Relaxed structures from a DFT study of Ru(Me-amd)2(CO)2 adsorbed on Al-terminated RuAl(100)

They can include metastable forms and reference structures, such as a clean host or a free molecule. Learned potentials proposed many of the starting structures, and made any amorphous part.

A slab (Al72C10H18N4O2Ru55), relaxed in rev-vdW-DF2 with the first 72 atoms held:
161
Lattice="12.6974 0 0 0 12.6974 0 0 0 30" pbc="T T F"
Al 0 0 6
Al 4.233 0 6
Al 8.465 0 6
Al 2.116 2.116 6
Al 6.349 2.116 6
Al 10.581 2.116 6
Al 0 4.233 6
Al 4.233 4.233 6
Al 8.465 4.233 6
Al 2.116 6.349 6
Al 6.349 6.349 6
Al 10.581 6.349 6
Al 0 8.465 6
Al 4.233 8.465 6
Al 8.465 8.465 6
Al 2.116 10.581 6
Al 6.349 10.581 6
Al 10.581 10.581 6
Ru 2.116 0 7.496
Ru 6.349 0 7.496
Ru 10.581 0 7.496
Ru 0 2.116 7.496
Ru 4.233 2.116 7.496
Ru 8.465 2.116 7.496
Ru 2.116 4.233 7.496
Ru 6.349 4.233 7.496
Ru 10.581 4.233 7.496
Ru 0 6.349 7.496
Ru 4.233 6.349 7.496
Ru 8.465 6.349 7.496
Ru 2.116 8.465 7.496
Ru 6.349 8.465 7.496
Ru 10.581 8.465 7.496
Ru 0 10.581 7.496
Ru 4.233 10.581 7.496
Ru 8.465 10.581 7.496
Al 0 0 8.993
Al 4.233 0 8.993
Al 8.465 0 8.993
Al 2.116 2.116 8.993
Al 6.349 2.116 8.993
Al 10.581 2.116 8.993
Al 0 4.233 8.993
Al 4.233 4.233 8.993
Al 8.465 4.233 8.993
Al 2.116 6.349 8.993
Al 6.349 6.349 8.993
Al 10.581 6.349 8.993
Al 0 8.465 8.993
Al 4.233 8.465 8.993
Al 8.465 8.465 8.993
Al 2.116 10.581 8.993
Al 6.349 10.581 8.993
Al 10.581 10.581 8.993
Ru 2.116 0 10.489
Ru 6.349 0 10.489
Ru 10.581 0 10.489
Ru 0 2.116 10.489
Ru 4.233 2.116 10.489
Ru 8.465 2.116 10.489
Ru 2.116 4.233 10.489
Ru 6.349 4.233 10.489
Ru 10.581 4.233 10.489
Ru 0 6.349 10.489
Ru 4.233 6.349 10.489
Ru 8.465 6.349 10.489
Ru 2.116 8.465 10.489
Ru 6.349 8.465 10.489
Ru 10.581 8.465 10.489
Ru 0 10.581 10.489
Ru 4.233 10.581 10.489
Ru 8.465 10.581 10.489
Al 6.343 2.095 11.943
Al 8.482 4.237 11.948
Al 4.233 0.003 11.961
Al 12.694 0.004 11.95
Al 2.122 2.126 11.96
Al 10.585 2.115 11.953
Al 0.012 4.231 11.962
Al 4.213 4.236 11.969
Al 2.111 6.347 11.959
Al 6.353 6.363 11.964
Al 10.577 6.354 11.96
Al 0.001 8.464 11.962
Al 4.235 8.477 11.971
Al 8.454 8.466 11.978
Al 2.117 10.577 11.952
Al 6.349 10.569 11.963
Al 10.576 10.574 11.957
Al 8.468 12.689 11.956
Ru 6.339 4.212 13.427
Ru 2.112 0.011 13.51
Ru 6.351 0.001 13.516
Ru 0.004 2.117 13.531
Ru 8.47 2.113 13.527
Ru 10.586 4.228 13.531
Ru 12.696 6.347 13.517
Ru 4.235 6.378 13.486
Ru 8.452 6.36 13.532
Ru 4.226 10.559 13.537
Ru 8.469 10.56 13.543
Ru 12.69 10.585 13.514
Ru 10.582 12.695 13.531
Ru 4.236 2.142 13.563
Ru 2.147 4.235 13.57
Ru 6.32 8.442 13.565
Ru 2.146 8.468 13.556
Ru 10.555 8.463 13.566
Al 8.428 4.249 14.746
Al 2.11 10.6 14.749
Al 6.349 10.572 14.745
Al 2.119 2.117 14.79
Al 6.356 2.138 14.761
Al 10.585 2.116 14.776
Al 0.016 4.239 14.779
Al 6.347 6.286 14.845
Al 10.57 6.34 14.774
Al 2.137 6.353 14.766
Al 0.001 8.463 14.75
Al 10.581 10.582 14.787
Al 0.003 12.695 14.778
Al 4.234 12.695 14.752
Al 8.459 12.682 14.773
Al 4.293 4.281 14.932
Al 8.416 8.448 14.916
Al 4.261 8.449 15.037
C 5.515 5.822 16.602
O 4.709 4.801 16.723
O 8.175 8.283 16.957
N 4.263 8.597 17.136
H 5.464 10.326 17.237
H 1.703 9.485 17.292
H 3.725 10.679 17.338
C 7.202 7.769 17.468
C 4.508 9.962 17.646
C 3.168 7.988 17.811
H 1.014 7.974 17.928
C 1.854 8.677 18.021
Ru 5.635 7.119 18.052
N 3.523 6.859 18.326
H 6.578 3.981 18.603
H 2.87 4.921 18.61
H 4.593 9.957 18.745
C 2.684 5.923 19.027
H 1.612 6.16 18.956
H 1.817 9.11 19.035
H 8.062 4.771 19.193
C 6.992 4.589 19.421
N 6.247 5.816 19.518
H 2.979 5.904 20.089
H 6.939 3.988 20.343
N 5.658 7.799 20.314
C 6.126 6.596 20.603
H 5.083 9.717 20.9
C 5.385 8.762 21.354
C 6.469 6.15 21.998
H 4.561 8.452 22.03
H 6.267 8.975 21.991
H 6.674 5.076 22.054
H 7.359 6.688 22.362
H 5.647 6.386 22.69

A slab (Al72C10H18N4O2Ru55), relaxed in rev-vdW-DF2 with the first 72 atoms held:
161
Lattice="12.6974 0 0 0 12.6974 0 0 0 30" pbc="T T F"
Al 0 0 6
Al 4.233 0 6
Al 8.465 0 6
Al 2.116 2.116 6
Al 6.349 2.116 6
Al 10.581 2.116 6
Al 0 4.233 6
Al 4.233 4.233 6
Al 8.465 4.233 6
Al 2.116 6.349 6
Al 6.349 6.349 6
Al 10.581 6.349 6
Al 0 8.465 6
Al 4.233 8.465 6
Al 8.465 8.465 6
Al 2.116 10.581 6
Al 6.349 10.581 6
Al 10.581 10.581 6
Ru 2.116 0 7.496
Ru 6.349 0 7.496
Ru 10.581 0 7.496
Ru 0 2.116 7.496
Ru 4.233 2.116 7.496
Ru 8.465 2.116 7.496
Ru 2.116 4.233 7.496
Ru 6.349 4.233 7.496
Ru 10.581 4.233 7.496
Ru 0 6.349 7.496
Ru 4.233 6.349 7.496
Ru 8.465 6.349 7.496
Ru 2.116 8.465 7.496
Ru 6.349 8.465 7.496
Ru 10.581 8.465 7.496
Ru 0 10.581 7.496
Ru 4.233 10.581 7.496
Ru 8.465 10.581 7.496
Al 0 0 8.993
Al 4.233 0 8.993
Al 8.465 0 8.993
Al 2.116 2.116 8.993
Al 6.349 2.116 8.993
Al 10.581 2.116 8.993
Al 0 4.233 8.993
Al 4.233 4.233 8.993
Al 8.465 4.233 8.993
Al 2.116 6.349 8.993
Al 6.349 6.349 8.993
Al 10.581 6.349 8.993
Al 0 8.465 8.993
Al 4.233 8.465 8.993
Al 8.465 8.465 8.993
Al 2.116 10.581 8.993
Al 6.349 10.581 8.993
Al 10.581 10.581 8.993
Ru 2.116 0 10.489
Ru 6.349 0 10.489
Ru 10.581 0 10.489
Ru 0 2.116 10.489
Ru 4.233 2.116 10.489
Ru 8.465 2.116 10.489
Ru 2.116 4.233 10.489
Ru 6.349 4.233 10.489
Ru 10.581 4.233 10.489
Ru 0 6.349 10.489
Ru 4.233 6.349 10.489
Ru 8.465 6.349 10.489
Ru 2.116 8.465 10.489
Ru 6.349 8.465 10.489
Ru 10.581 8.465 10.489
Ru 0 10.581 10.489
Ru 4.233 10.581 10.489
Ru 8.465 10.581 10.489
Al 2.116 2.116 11.95
Al 2.117 6.35 11.948
Al 4.234 12.695 11.95
Al 8.473 0.014 11.967
Al 6.364 2.116 11.957
Al 10.574 2.111 11.971
Al 4.233 4.23 11.955
Al 8.453 4.226 11.969
Al 12.694 4.231 11.965
Al 6.359 6.351 11.954
Al 10.576 6.36 11.961
Al 4.228 8.468 11.954
Al 8.47 8.457 11.963
Al 12.694 8.475 11.967
Al 2.111 10.577 11.957
Al 6.349 10.58 11.951
Al 10.587 10.586 11.972
Al 12.689 12.685 11.963
Ru 4.225 2.112 13.522
Ru 12.682 2.123 13.502
Ru 2.105 4.225 13.527
Ru 6.366 4.233 13.519
Ru 10.551 4.241 13.474
Ru 4.231 6.35 13.509
Ru 12.687 6.349 13.487
Ru 2.102 8.466 13.541
Ru 6.346 8.469 13.53
Ru 4.234 10.581 13.53
Ru 8.463 10.584 13.526
Ru 2.118 12.693 13.515
Ru 6.35 12.694 13.519
Ru 10.584 0.027 13.562
Ru 8.501 2.151 13.593
Ru 8.484 6.318 13.554
Ru 10.594 8.448 13.552
Ru 0.003 10.566 13.565
Al 6.349 2.115 14.737
Al 2.096 6.338 14.742
Al 6.351 6.342 14.746
Al 0.007 0.018 14.774
Al 4.234 0.002 14.775
Al 8.465 0.017 14.777
Al 2.086 2.115 14.764
Al 4.244 4.234 14.756
Al 12.676 4.261 14.843
Al 8.477 8.446 14.756
Al 4.221 8.458 14.773
Al 2.119 10.581 14.783
Al 6.351 10.585 14.782
Al 10.578 10.58 14.774
Al 10.624 2.176 14.939
Al 10.61 6.299 14.871
Al 0.003 8.434 14.883
Al 8.469 4.237 15.007
C 11.528 4.05 16.517
O 10.936 2.948 16.78
O 12.545 7.949 16.866
N 8.158 4.178 16.97
C 11.917 6.908 17.004
H 6.393 2.939 17.071
H 7.975 2.117 17.248
C 7.422 3.036 17.495
H 1.626 3.908 17.658
C 8.077 5.331 17.668
N 9.107 6.168 17.655
Ru 11.102 5.513 17.803
H 7.997 7.995 17.769
H 6.378 6.609 17.933
H 9.767 8.15 17.857
H 1.9 5.613 18.08
C 8.917 7.527 18.165
H 6.057 4.918 18.352
C 6.813 5.709 18.404
C 1.499 4.66 18.461
H 7.313 3.077 18.589
N 0.12 4.84 18.831
H 2.119 4.357 19.321
H 8.862 7.551 19.269
H 9.635 2.597 19.543
H 7.002 5.964 19.459
C 12.124 4.05 19.645
N 10.821 4.357 19.568
H 12.496 1.972 19.96
C 9.792 3.521 20.132
H 8.842 4.074 20.148
C 12.685 2.933 20.467
H 1.07 3.035 20.608
H 10.017 3.23 21.173
H 12.203 2.887 21.453

A slab (Al72C10H18N4O2Ru55), relaxed in rev-vdW-DF2 with the first 72 atoms held:
161
Lattice="12.6974 0 0 0 12.6974 0 0 0 30" pbc="T T F"
Al 0 0 6
Al 4.233 0 6
Al 8.465 0 6
Al 2.116 2.116 6
Al 6.349 2.116 6
Al 10.581 2.116 6
Al 0 4.233 6
Al 4.233 4.233 6
Al 8.465 4.233 6
Al 2.116 6.349 6
Al 6.349 6.349 6
Al 10.581 6.349 6
Al 0 8.465 6
Al 4.233 8.465 6
Al 8.465 8.465 6
Al 2.116 10.581 6
Al 6.349 10.581 6
Al 10.581 10.581 6
Ru 2.116 0 7.496
Ru 6.349 0 7.496
Ru 10.581 0 7.496
Ru 0 2.116 7.496
Ru 4.233 2.116 7.496
Ru 8.465 2.116 7.496
Ru 2.116 4.233 7.496
Ru 6.349 4.233 7.496
Ru 10.581 4.233 7.496
Ru 0 6.349 7.496
Ru 4.233 6.349 7.496
Ru 8.465 6.349 7.496
Ru 2.116 8.465 7.496
Ru 6.349 8.465 7.496
Ru 10.581 8.465 7.496
Ru 0 10.581 7.496
Ru 4.233 10.581 7.496
Ru 8.465 10.581 7.496
Al 0 0 8.993
Al 4.233 0 8.993
Al 8.465 0 8.993
Al 2.116 2.116 8.993
Al 6.349 2.116 8.993
Al 10.581 2.116 8.993
Al 0 4.233 8.993
Al 4.233 4.233 8.993
Al 8.465 4.233 8.993
Al 2.116 6.349 8.993
Al 6.349 6.349 8.993
Al 10.581 6.349 8.993
Al 0 8.465 8.993
Al 4.233 8.465 8.993
Al 8.465 8.465 8.993
Al 2.116 10.581 8.993
Al 6.349 10.581 8.993
Al 10.581 10.581 8.993
Ru 2.116 0 10.489
Ru 6.349 0 10.489
Ru 10.581 0 10.489
Ru 0 2.116 10.489
Ru 4.233 2.116 10.489
Ru 8.465 2.116 10.489
Ru 2.116 4.233 10.489
Ru 6.349 4.233 10.489
Ru 10.581 4.233 10.489
Ru 0 6.349 10.489
Ru 4.233 6.349 10.489
Ru 8.465 6.349 10.489
Ru 2.116 8.465 10.489
Ru 6.349 8.465 10.489
Ru 10.581 8.465 10.489
Ru 0 10.581 10.489
Ru 4.233 10.581 10.489
Ru 8.465 10.581 10.489
Al 6.35 2.105 11.948
Al 2.121 10.584 11.95
Al 0.003 0.013 11.957
Al 2.106 2.122 11.961
Al 10.584 2.118 11.956
Al 0.003 4.228 11.97
Al 4.211 4.237 11.957
Al 8.469 4.229 11.964
Al 2.124 6.342 11.963
Al 10.586 6.349 11.956
Al 6.337 6.363 11.967
Al 4.255 8.461 11.968
Al 8.457 8.48 11.973
Al 12.696 8.467 11.951
Al 6.355 10.564 11.97
Al 10.576 10.579 11.951
Al 4.232 12.694 11.952
Al 8.462 12.692 11.964
Ru 2.116 0.001 13.532
Ru 6.346 0 13.532
Ru 10.582 0.01 13.512
Ru 4.225 2.111 13.514
Ru 8.457 2.131 13.54
Ru 6.349 4.235 13.466
Ru 10.569 4.246 13.503
Ru 4.248 6.346 13.545
Ru 12.69 6.342 13.508
Ru 8.46 6.362 13.463
Ru 2.125 8.47 13.519
Ru 10.567 8.453 13.524
Ru 0.01 10.586 13.522
Ru 4.237 10.578 13.525
Ru 12.693 2.141 13.568
Ru 2.092 4.233 13.571
Ru 6.398 8.428 13.619
Ru 8.468 10.555 13.559
Al 12.688 8.445 14.742
Al 10.593 10.588 14.731
Al 12.69 0.009 14.775
Al 2.117 2.116 14.789
Al 10.566 2.141 14.764
Al 6.341 2.151 14.761
Al 4.25 4.227 14.757
Al 10.54 6.342 14.823
Al 2.111 6.358 14.768
Al 4.252 8.457 14.777
Al 2.121 10.58 14.778
Al 6.353 10.573 14.775
Al 4.233 12.695 14.778
Al 8.468 12.69 14.766
Al 8.466 4.26 14.883
Al 12.653 4.265 14.898
Al 6.364 6.282 14.911
Al 8.528 8.418 15.003
C 8.19 5.468 16.515
O 6.979 5.966 16.66
O 12.125 4.669 16.855
C 11.09 5.331 16.853
H 10.894 9.138 16.929
N 8.994 8.224 17.055
H 9.588 10.268 17.423
H 6.067 8.898 17.503
C 9.974 9.234 17.528
Ru 9.658 6.164 17.656
H 7.271 10.169 17.804
C 7.97 8.157 18.058
C 6.906 9.194 18.16
H 10.37 2.754 18.265
H 8.627 3.078 18.425
H 10.234 9.057 18.584
N 8.117 7.11 18.786
C 9.603 3.238 18.906
N 9.827 4.654 19.055
H 6.521 9.299 19.183
H 6.491 5.957 19.357
N 11.043 6.447 19.499
H 12.106 8.227 19.695
C 10.781 5.2 19.838
C 7.223 6.644 19.813
H 9.596 2.715 19.878
H 0.398 6.779 19.966
C 12.091 7.216 20.127
H 6.68 7.463 20.309
H 12.323 3.877 20.519
H 7.804 6.083 20.558
C 11.468 4.436 20.934
H 11.947 7.333 21.218
H 10.793 3.711 21.404
H 11.853 5.112 21.707

A slab (Al72C10H18N4O2Ru55), relaxed in rev-vdW-DF2 with the first 72 atoms held:
161
Lattice="12.6974 0 0 0 12.6974 0 0 0 30" pbc="T T F"
Al 0 0 6
Al 4.233 0 6
Al 8.465 0 6
Al 2.116 2.116 6
Al 6.349 2.116 6
Al 10.581 2.116 6
Al 0 4.233 6
Al 4.233 4.233 6
Al 8.465 4.233 6
Al 2.116 6.349 6
Al 6.349 6.349 6
Al 10.581 6.349 6
Al 0 8.465 6
Al 4.233 8.465 6
Al 8.465 8.465 6
Al 2.116 10.581 6
Al 6.349 10.581 6
Al 10.581 10.581 6
Ru 2.116 0 7.496
Ru 6.349 0 7.496
Ru 10.581 0 7.496
Ru 0 2.116 7.496
Ru 4.233 2.116 7.496
Ru 8.465 2.116 7.496
Ru 2.116 4.233 7.496
Ru 6.349 4.233 7.496
Ru 10.581 4.233 7.496
Ru 0 6.349 7.496
Ru 4.233 6.349 7.496
Ru 8.465 6.349 7.496
Ru 2.116 8.465 7.496
Ru 6.349 8.465 7.496
Ru 10.581 8.465 7.496
Ru 0 10.581 7.496
Ru 4.233 10.581 7.496
Ru 8.465 10.581 7.496
Al 0 0 8.993
Al 4.233 0 8.993
Al 8.465 0 8.993
Al 2.116 2.116 8.993
Al 6.349 2.116 8.993
Al 10.581 2.116 8.993
Al 0 4.233 8.993
Al 4.233 4.233 8.993
Al 8.465 4.233 8.993
Al 2.116 6.349 8.993
Al 6.349 6.349 8.993
Al 10.581 6.349 8.993
Al 0 8.465 8.993
Al 4.233 8.465 8.993
Al 8.465 8.465 8.993
Al 2.116 10.581 8.993
Al 6.349 10.581 8.993
Al 10.581 10.581 8.993
Ru 2.116 0 10.489
Ru 6.349 0 10.489
Ru 10.581 0 10.489
Ru 0 2.116 10.489
Ru 4.233 2.116 10.489
Ru 8.465 2.116 10.489
Ru 2.116 4.233 10.489
Ru 6.349 4.233 10.489
Ru 10.581 4.233 10.489
Ru 0 6.349 10.489
Ru 4.233 6.349 10.489
Ru 8.465 6.349 10.489
Ru 2.116 8.465 10.489
Ru 6.349 8.465 10.489
Ru 10.581 8.465 10.489
Ru 0 10.581 10.489
Ru 4.233 10.581 10.489
Ru 8.465 10.581 10.489
Al 12.692 4.211 11.943
Al 2.133 6.353 11.948
Al 2.119 2.108 11.956
Al 6.346 2.12 11.95
Al 10.581 2.119 11.961
Al 4.236 4.231 11.953
Al 8.47 4.243 11.96
Al 6.361 6.347 11.962
Al 10.562 6.353 11.969
Al 0.004 8.479 11.964
Al 4.228 8.47 11.96
Al 8.46 8.463 11.959
Al 2.105 10.582 11.978
Al 6.349 10.581 11.962
Al 10.584 10.593 11.971
Al 0.001 12.685 11.962
Al 4.227 12.691 11.957
Al 8.466 12.693 11.952
Ru 12.688 6.328 13.427
Ru 6.342 0.004 13.514
Ru 0.003 2.118 13.516
Ru 4.234 2.115 13.531
Ru 8.461 2.127 13.51
Ru 2.121 4.229 13.527
Ru 6.353 4.234 13.531
Ru 4.237 6.344 13.531
Ru 2.104 8.477 13.532
Ru 6.347 8.464 13.517
Ru 10.584 8.494 13.486
Ru 2.12 12.677 13.542
Ru 10.575 12.676 13.537
Ru 10.585 4.258 13.564
Ru 8.496 6.351 13.57
Ru 4.207 10.579 13.565
Ru 8.495 10.584 13.556
Ru 12.669 10.559 13.565
Al 8.459 0.019 14.749
Al 2.079 6.365 14.746
Al 6.35 10.58 14.75
Al 0.001 12.689 14.745
Al 4.233 0.001 14.787
Al 2.11 2.101 14.773
Al 6.352 2.114 14.778
Al 10.583 2.114 14.752
Al 4.236 4.232 14.776
Al 8.468 4.234 14.791
Al 0.007 4.254 14.761
Al 6.365 6.355 14.779
Al 12.696 8.403 14.845
Al 4.221 8.456 14.774
Al 8.486 8.469 14.766
Al 10.642 6.398 14.933
Al 2.068 10.565 14.915
Al 10.611 10.566 15.037
C 11.864 7.94 16.604
O 11.057 6.919 16.725
O 1.831 10.399 16.955
N 10.614 10.715 17.135
H 11.816 12.444 17.237
H 10.077 0.101 17.334
H 8.055 11.603 17.292
C 0.857 9.885 17.466
C 10.859 12.081 17.645
C 9.52 10.108 17.813
H 7.366 10.091 17.924
C 8.205 10.795 18.02
Ru 11.987 9.238 18.051
N 9.877 8.981 18.331
H 0.21 6.097 18.617
H 9.225 7.043 18.622
H 10.943 12.076 18.743
C 9.04 8.046 19.037
H 7.967 8.283 18.966
H 8.166 11.227 19.035
H 1.703 6.875 19.199
C 0.632 6.705 19.43
N 12.597 7.94 19.523
H 9.336 8.032 20.098
N 12.028 9.933 20.309
H 0.575 6.109 20.356
C 12.499 8.731 20.602
H 11.476 11.861 20.883
C 11.804 10.917 21.341
H 0.019 11.146 21.928
C 0.177 8.3 21.993
H 0.347 7.22 22.063
H 11.017 10.62 22.064
H 1.099 8.812 22.314
H 12.087 8.578 22.709
